Relaxed crystal structures

Th2N2Te (P-3m1), relaxed in r2SCAN+rVV10:
{"group": "P-3m1", "cell": {"a": 4.071, "c": 7.589}, "sites": [["Th", "2d", "1/3", "2/3", 0.309], ["N", "2d", "1/3", "2/3", 0.6195], ["Te", "1a", 0, 0, 0]]}

Hf2N2Te (P-3m1), relaxed in r2SCAN+rVV10:
{"group": "P-3m1", "cell": {"a": 3.65, "c": 7.019}, "sites": [["Hf", "2d", "1/3", "2/3", 0.3191], ["N", "2d", "1/3", "2/3", 0.6255], ["Te", "1a", 0, 0, 0]]}

Ta2N2Se (P-3m1), relaxed in r2SCAN+rVV10:
{"group": "P-3m1", "cell": {"a": 3.551, "c": 6.316}, "sites": [["Ta", "2d", "1/3", "2/3", 0.3183], ["N", "2d", "1/3", "2/3", 0.6525], ["Se", "1a", 0, 0, 0]]}

Ti2N2Se (P-3m1), no spin, relaxed in r2SCAN+rVV10:
{"group": "P-3m1", "cell": {"a": 3.404, "c": 6.347}, "sites": [["Ti", "2d", "1/3", "2/3", 0.3126], ["N", "2d", "1/3", "2/3", 0.632], ["Se", "1a", 0, 0, 0]]}

Pa2N2Te (P-3m1), relaxed in r2SCAN+rVV10:
{"group": "P-3m1", "cell": {"a": 3.942, "c": 7.273}, "sites": [["Pa", "2d", "1/3", "2/3", 0.3124], ["N", "2d", "1/3", "2/3", 0.6154], ["Te", "1a", 0, 0, 0]]}
